Relaxed surfaces of LiTl11Pa4F32 (P1)

Miller indices refer to the conventional cell with roughly a = 9.7 Å, b = 9.7 Å, c = 9.9 Å, alpha = 87.6°, beta = 88.5°, gamma = 88.3°. A slab's termination, or an adsorbate's site, needn't be the most stable one. Unless it was free, the lattice is the bulk crystal's, which may come from another functional.

A (011) slab (64 F, 2 Li, 8 Pa and 22 Tl atoms), relaxed in r2SCAN with the first 38 atoms held:
96
Lattice="9.5161 0 0 -0.0321 13.2886 0 0 0 29.1016" pbc="T T F"
F 1.454 0.89 11.962
F 9.151 11.461 12.026
F 8.605 7.244 12.141
F 8.806 4.543 12.166
Pa 9.348 2.437 12.459
F 1.214 9.331 12.483
Tl 4.399 9.332 12.546
F 1.804 3.381 12.587
Tl 4.192 2.445 12.693
Pa 8.578 9.368 12.651
F 7.193 2.467 12.761
Tl 6.741 12.779 12.94
Tl 1.815 6.042 13.019
Tl 6.567 5.767 13.173
Tl 2.037 12.198 13.493
F 6.756 8.464 13.621
F 9.212 0.793 13.902
F 8.152 10.745 14.319
F 9.392 3.337 14.44
F 9.302 8.401 14.475
F 4.129 6.934 14.626
F 3.258 4.516 14.896
F 3.922 0.497 15.068
F 4.909 11.085 15.13
Tl 2.187 9.187 15.487
F 6.491 0.188 15.584
Tl 6.988 2.901 15.864
F 1.847 6.669 16.115
Tl 1.973 2.407 16.212
Tl 7.026 8.746 16.228
F 6.022 5.917 16.261
Pa 3.892 5.829 16.53
F 2.731 11.716 16.515
Tl 8.904 12.352 16.595
Pa 4.74 12.56 16.691
F 4.593 3.765 16.97
F 4.123 7.983 17.075
F 6.568 11.339 17.237
F 4.144 0.634 7.961
F 3.002 11.457 8.084
F 3.799 7.422 8.419
Tl 2.155 2.888 8.539
F 4.634 4.252 8.59
F 6.27 6.636 8.656
Tl 6.45 9.562 9.143
Tl 6.32 2.208 9.211
F 1.67 0.38 9.307
Tl 1.907 9.197 9.421
F 2.495 5.273 9.693
Pa 3.599 12.718 9.665
F 5.753 12.725 9.659
Pa 4.545 6.035 9.849
Tl 8.677 5.793 9.884
F 4.26 10.547 10.151
F 3.955 1.687 10.264
F 0.12 2.987 10.343
F 6.362 4.784 10.542
F 8.776 9.159 10.451
F 1.937 11.636 10.732
Li 0.426 12.891 10.828
F 3.203 7.499 10.993
F 5.766 7.479 11.065
F 8.486 0.795 11.166
F 6.742 10.238 11.72
F 4.157 5.096 11.816
F 4.018 12.847 11.848
F 8.916 2.05 17.341
F 9.221 9.787 17.389
F 2.26 4.699 17.58
Li 0.736 5.884 17.572
F 3.411 0.713 17.748
F 8.895 7.206 17.872
F 5.932 0.569 18.082
F 2.069 9.652 18.342
F 4.388 11.515 18.61
F 7.021 3.338 18.677
F 9.385 4.547 18.728
F 4.412 5.915 18.654
F 1.761 7.095 18.819
F 8.988 0.114 19.033
F 1.447 2.414 19.112
Tl 4.629 2.537 19.297
Pa 0.271 8.773 19.273
Tl 4.165 8.819 19.48
Pa 8.836 2.331 19.551
Tl 7.187 5.898 19.552
F 7.653 8.952 19.62
Tl 1.895 12.655 19.81
F -0.023 10.834 19.97
Tl 6.961 11.935 19.957
F 7.114 1.429 20.475
Tl 1.701 5.164 20.489
F 9.325 7.1 20.631
F 1.691 8.978 20.864
F 8.662 3.831 21.065
F 0.321 1.372 21.166

A (011) slab (64 F, 2 Li, 8 Pa and 22 Tl atoms), relaxed in r2SCAN with the first 34 atoms held:
96
Lattice="9.5161 0 0 -0.0321 13.2886 0 0 0 28.9831" pbc="T T F"
F 0.968 2.898 12.213
Pa 9.07 9.293 12.189
Tl 4.153 2.899 12.276
F 1.526 10.237 12.317
Pa 8.332 2.935 12.381
Tl 3.914 9.3 12.424
F 6.915 9.323 12.492
Tl 6.495 6.346 12.67
Tl 1.537 12.898 12.749
Tl 6.289 12.623 12.903
Tl 1.791 5.765 13.223
F 6.51 2.031 13.351
F 8.934 7.649 13.632
F 7.906 4.312 14.049
F 9.056 1.969 14.206
F 9.114 10.192 14.17
F 3.883 0.502 14.357
F 2.98 11.372 14.626
F 3.644 7.353 14.798
F 4.663 4.653 14.86
Tl 1.941 2.754 15.218
F 6.214 7.043 15.314
Tl 6.71 9.757 15.594
F 1.601 0.236 15.845
Tl 1.695 9.263 15.943
Tl 6.78 2.313 15.959
F 5.744 12.773 15.991
F 2.485 5.283 16.245
Tl 8.658 5.919 16.326
Pa 3.614 12.685 16.26
Pa 4.494 6.127 16.421
F 4.315 10.621 16.701
F 3.877 1.55 16.805
F 6.322 4.906 16.967
F 3.426 5.561 7.388
F 4.544 11.25 8.133
F 6.254 0.181 8.154
F 4.156 1.705 8.357
F 1.867 7.543 8.351
F 2.479 12.912 8.446
Tl 1.979 10.185 8.621
Tl 6.273 3.284 8.781
F 5.479 6.494 8.98
Tl 1.712 2.565 9.21
Tl 6.415 9.316 9.172
Pa 3.378 6.356 9.297
Pa 4.455 13.059 9.338
F 3.889 8.523 9.674
Tl 8.473 12.83 9.652
F 3.906 4.267 9.755
F 1.485 5.448 9.927
F 9.234 9.854 10.036
F 8.582 2.671 10.173
F 6.181 11.786 10.233
F 3.069 0.939 10.719
F 5.677 1.083 10.667
Li -0.004 6.405 10.653
F 3.587 11.622 10.749
F 8.127 7.655 10.855
F 6.52 3.819 11.393
F 3.706 6.466 11.43
F 1.121 7.758 11.493
F 8.926 5.03 11.738
F 8.382 0.78 11.885
F 8.55 11.415 11.891
F 0.153 2.936 16.817
F 8.693 8.925 16.841
F 1.972 11.603 17.278
Li 0.401 12.856 17.312
F 3.121 7.546 17.417
F 8.477 0.74 17.524
F 5.629 7.404 17.789
F 4.112 4.931 18.219
F 6.78 10.123 18.183
F 9.093 11.411 18.303
F 4.083 12.832 18.362
F 1.397 0.832 18.518
F 8.714 4.447 18.616
F 8.48 7.102 18.626
F 1.174 9.276 18.616
F 7.105 2.34 19.027
Pa 9.284 2.413 18.99
Pa 8.575 9.208 19.146
Tl 4.118 2.4 19.225
F 1.753 3.34 19.152
Tl 6.871 12.657 19.263
Tl 4.306 9.225 19.359
Tl 1.855 6.191 19.652
Tl 6.29 5.87 20.023
Tl 1.401 12.041 20.118
F 9.028 0.6 20.244
F 6.831 8.484 20.224
F 4.079 6.996 20.317
F 0.099 8.302 20.742
F 8.452 10.744 20.652
F 9.274 3.138 20.932

A (10-1) slab (64 F, 2 Li, 8 Pa and 22 Tl atoms), relaxed in r2SCAN with the first 34 atoms held:
96
Lattice="9.4195 0 0 0.5936 13.7789 0 0 0 28.8281" pbc="T T F"
F 8.335 6.174 12.225
F 1.181 8.11 12.17
Pa 8.401 1.686 12.282
Tl 3.96 8.861 12.378
Pa 8.454 8.358 12.605
Tl 3.297 1.888 12.693
Tl 6.523 12.236 12.677
Tl 1.527 5.392 12.892
F 0.856 0.969 13.262
Tl 5.996 5.114 13.312
Tl 1.063 11.998 13.3
F 6.701 7.585 13.741
F 7.772 0.381 13.956
F 8.32 3.025 13.96
F 8.362 9.826 14.185
F 9.442 7.37 14.378
F 3.554 11.532 14.45
F 4.375 0.007 14.457
F 3.44 4.038 14.783
F 3.182 6.886 14.789
F 6.02 11.378 15.462
F 1.153 5.115 15.634
Tl 1.659 9.371 15.711
Tl 5.978 2.047 15.807
F 5.317 5.925 15.935
Tl 0.835 2.232 16.114
Tl 6.031 8.732 16.057
Li 9.535 6.63 16.243
Pa 4.312 12.595 16.204
Pa 3.255 5.442 16.437
Tl 8.491 12.115 16.396
F 2.169 12.762 16.355
F 3.331 1.012 16.601
F 8.677 8.345 16.732
F 3.199 4.628 7.996
F 4.724 6.887 7.968
F 3.153 0.647 8.54
F 3.502 10.756 8.468
F 1.586 12.62 8.686
F 5.528 12.545 8.798
Tl 1.559 2.689 9.001
F 5.772 4.392 9.024
Tl 5.904 9.251 9.118
Tl 5.633 1.76 9.345
Tl 1.373 9.166 9.512
Pa 4.101 5.702 9.598
Tl 8.215 5.367 9.738
Pa 3.583 12.536 9.666
F 1.977 6.005 9.899
Li 9.981 13.529 9.932
F 8.469 1.436 10.024
F 3.727 8.025 10.063
F 3.648 3.625 10.449
F 6.001 6.55 10.424
F 8.486 8.006 10.413
F 1.611 0.332 10.677
F 4.748 11.011 10.86
F 2.227 11.417 11.031
F 4.701 13.66 11.206
F 7.409 3.485 11.471
F 0.636 2.97 11.612
F 9.097 13.288 11.577
F 3.952 5.901 11.845
F 6.627 9.29 11.84
F 9.164 10.243 11.757
F 6.284 1.27 12.031
F 3.933 10.567 17.039
F 8.083 0.96 17.126
F 1.912 7.212 17.066
F 6.201 13.366 17.09
F 4.452 3.802 17.27
F 2.1 4.4 17.973
F 8.861 6.291 18.113
F 7.542 10.249 18.153
F 4.074 6.413 18.253
F 0.895 9.825 18.317
F 8.902 3.216 18.385
F 4.071 12.789 18.447
F 6.301 2.372 18.452
F 6.563 7.914 18.649
F 0.806 0.957 18.799
Tl 6.459 5.126 18.906
Tl 3.703 1.756 19.014
Pa 8.658 8.437 18.976
F 8.658 12.858 18.974
Tl 3.392 8.713 19.105
Pa 8.075 1.372 19.34
Tl 1.676 12.267 19.661
F 1.146 7.683 19.798
Tl 6.468 11.788 19.931
Tl 0.617 4.93 20.049
F 6.261 0.54 20.244
F 8.112 7.061 20.534
F 8.512 9.816 20.568
F 7.869 2.978 20.725
F 9.03 0.52 21.037

A (101) slab (64 F, 2 Li, 8 Pa and 22 Tl atoms), relaxed in r2SCAN with the first 35 atoms held:
96
Lattice="9.4195 0 0 0.0968 13.4022 0 0 0 28.9443" pbc="T T F"
F 8.594 12.692 11.912
F 6.64 4.388 12.003
F 1.278 10.906 12.064
Pa 8.551 10.476 12.32
F 8.774 6.35 12.391
Pa 8.747 4.102 12.531
Tl 3.642 3.695 12.742
Tl 6.127 7.032 12.764
Tl 4.056 10.714 12.819
Tl 6.323 0.586 12.963
Tl 1.18 0.283 13.154
F 6.728 11.296 13.203
Tl 1.756 7.391 13.397
F 0.992 4.818 13.805
F 8.458 8.926 13.82
F 8.666 2.452 13.904
F 9.241 11.402 14.178
F 7.676 4.909 14.306
F 4.038 6.093 14.638
F 4.907 12.565 14.756
F 3.785 1.649 14.933
F 2.523 11.917 15.286
F 6.117 7.681 15.398
F 3.651 8.696 15.531
F 1.498 0.821 16.027
Tl 6.341 3.142 15.979
Tl 1.159 9.855 15.973
Tl 1.872 3.567 16.249
Tl 8.588 6.762 16.154
Tl 6.62 10.483 16.199
Pa 3.6 0.025 16.37
Pa 4.408 6.964 16.629
F 5.662 0.536 16.844
F 2.266 6.816 16.8
F 4.27 4.743 16.894
F 4.53 5.87 8.037
F 3.503 12.718 8.078
F 3.575 8.472 8.325
F 5.621 0.85 8.617
F 2.174 5.036 8.767
Tl 0.888 2.967 9.022
F 3.259 2.091 9.088
Tl 5.898 9.718 9.132
F 1.266 7.469 9.2
Tl 1.693 10.201 9.303
Tl 6.002 3.644 9.363
Tl 8.151 0.069 9.497
Pa 3.33 6.695 9.558
Pa 3.984 0.191 9.883
F 5.39 7.356 10.084
F 8.43 10.861 10.135
F 3.955 11.318 10.222
F 1.842 0.159 10.257
F 8.948 4.84 10.439
F 4.264 5.028 10.707
Li 0.22 6.802 10.676
F 6.063 12.773 10.667
F 4.857 1.92 11.088
F 3.179 8.312 11.087
F 8.108 2.363 11.285
F 1.929 6.048 11.321
F 0.096 8.694 11.386
F 6.79 9.347 11.573
F 1.189 3.109 11.797
F 3.806 13.238 12.114
F 8.635 4.238 17.138
F 4.438 11.615 17.389
F 9.44 11.673 17.422
F 6.336 6.218 17.494
Li 0.5 0.201 17.572
F 3.577 1.813 17.701
F 5.001 8.725 17.84
F 8.31 9.191 18.15
F 2.381 12.984 18.2
F 0.389 2.095 18.386
F 6.999 2.728 18.533
F 1.534 9.749 18.71
F 4.019 6.537 18.837
F 7.033 11.354 18.81
F 1.502 4.388 18.905
F 8.848 6.177 18.897
Tl 4.32 3.931 19.327
Pa 8.772 3.911 19.307
F 9.065 13.17 19.349
Tl 3.861 10.509 19.525
Pa 9.079 10.816 19.466
Tl 6.538 0.448 19.705
Tl 6.764 7.454 19.797
Tl 1.575 7.047 19.934
F 6.943 4.789 20.11
Tl 1.554 0.831 20.455
F 1.375 11.581 20.582
F 8.571 2.279 20.706
F 9.106 9.033 20.662
F 0.158 4.734 21.083
F 8.042 11.446 21.181

A (01-1) slab (64 F, 2 Li, 8 Pa and 22 Tl atoms), relaxed in r2SCAN with the first 40 atoms held:
96
Lattice="9.5161 0 0 -0.5239 13.7593 0 0 0 29.6815" pbc="T T F"
F 8.254 10.548 12.308
F 5.708 11.404 12.344
Tl 5.978 8.806 12.706
F 8.26 0.841 12.935
Tl 3.39 5.47 12.94
Pa 8.547 5.705 12.926
Tl 1.171 1.952 13.011
F 6.391 5.403 12.965
Tl 1.139 9.561 13.124
Pa 7.53 12.401 13.218
Tl 3.351 12.505 13.178
F 0.166 12.568 13.175
F 8.772 7.84 13.399
Tl 6.186 2.316 13.494
F 8.59 3.752 13.885
F 1.002 5.606 13.873
F 5.71 13.346 14.067
F 3.792 1.236 14.391
F 7.104 10.776 14.645
F 8.004 6.062 15.021
F 3.862 9.976 15.011
F 2.456 3.332 15.078
F 5.52 7.878 15.329
F 8.104 13.09 15.29
F 1.44 0.61 15.405
F 3.325 6.522 15.528
F 1.683 8.611 15.683
Tl 0.989 11.647 16.073
Tl 5.765 5.093 16.276
Tl 7.856 8.55 16.321
Pa 3.09 1.74 16.441
F 5.22 2.012 16.521
Tl 1.013 5.256 16.546
Pa 3.693 8.461 16.533
Li 9.417 0.58 16.65
Tl 5.693 12.217 16.636
F 3.039 13.342 16.617
F 1.045 2.18 17.268
F 5.412 9.596 17.414
F 3.327 3.676 17.487
F 3.808 7.67 8.004
F 2.331 9.9 8.384
F 5.81 1.137 8.773
F 4.131 3.339 8.76
F 2.146 1.613 9.001
F 1.224 7.156 8.976
F 3.274 13.237 9.127
Tl 1.64 4.517 9.329
Tl 5.865 5.232 9.69
Pa 2.93 8.387 9.745
Tl 5.355 11.659 9.698
Tl 1.123 11.911 9.839
Pa 4.042 1.512 9.973
F 5.026 8.813 10.054
Tl 8.009 1.634 10.17
F 3.488 6.183 10.183
Li -0.114 7.455 10.329
F 0.882 9.008 10.613
F 3.123 10.523 10.754
F 5.736 2.834 10.866
F 7.772 6.915 11.127
F 7.573 12.859 11.057
F 3.085 3.057 11.26
F 8.432 4.203 11.315
F 5.309 0.319 11.368
F 2.692 0.395 11.378
F 0.701 6.16 11.445
F 3.084 8.048 11.94
F 7.785 5.937 17.652
F 2.872 10.199 17.656
F 4.898 7.041 17.825
F 8.338 11.18 17.822
F 8.009 0.19 17.919
F 0.478 13.191 18
F 2.421 7.577 18.089
F 3.31 1.267 18.591
F 8.478 3.665 19
F 5.959 4.542 19.01
F 7.896 7.94 19.183
Tl 3.065 12.484 19.235
F 6.187 12.137 19.329
Tl 6.592 2.02 19.406
F 0.408 5.808 19.492
Pa 8.347 12.532 19.548
Tl 3.664 5.625 19.582
Tl 1.24 2.864 19.803
Pa 7.766 5.72 19.826
F 9.353 0.855 20.062
Tl 5.89 9.361 20.062
Tl 0.585 8.692 20.253
F 0.78 11.985 20.328
F 8.167 10.448 20.356
F 5.924 6.662 20.549
F 7.521 4.291 21.34
F 8.584 6.85 21.464
F 7.598 12.849 21.451
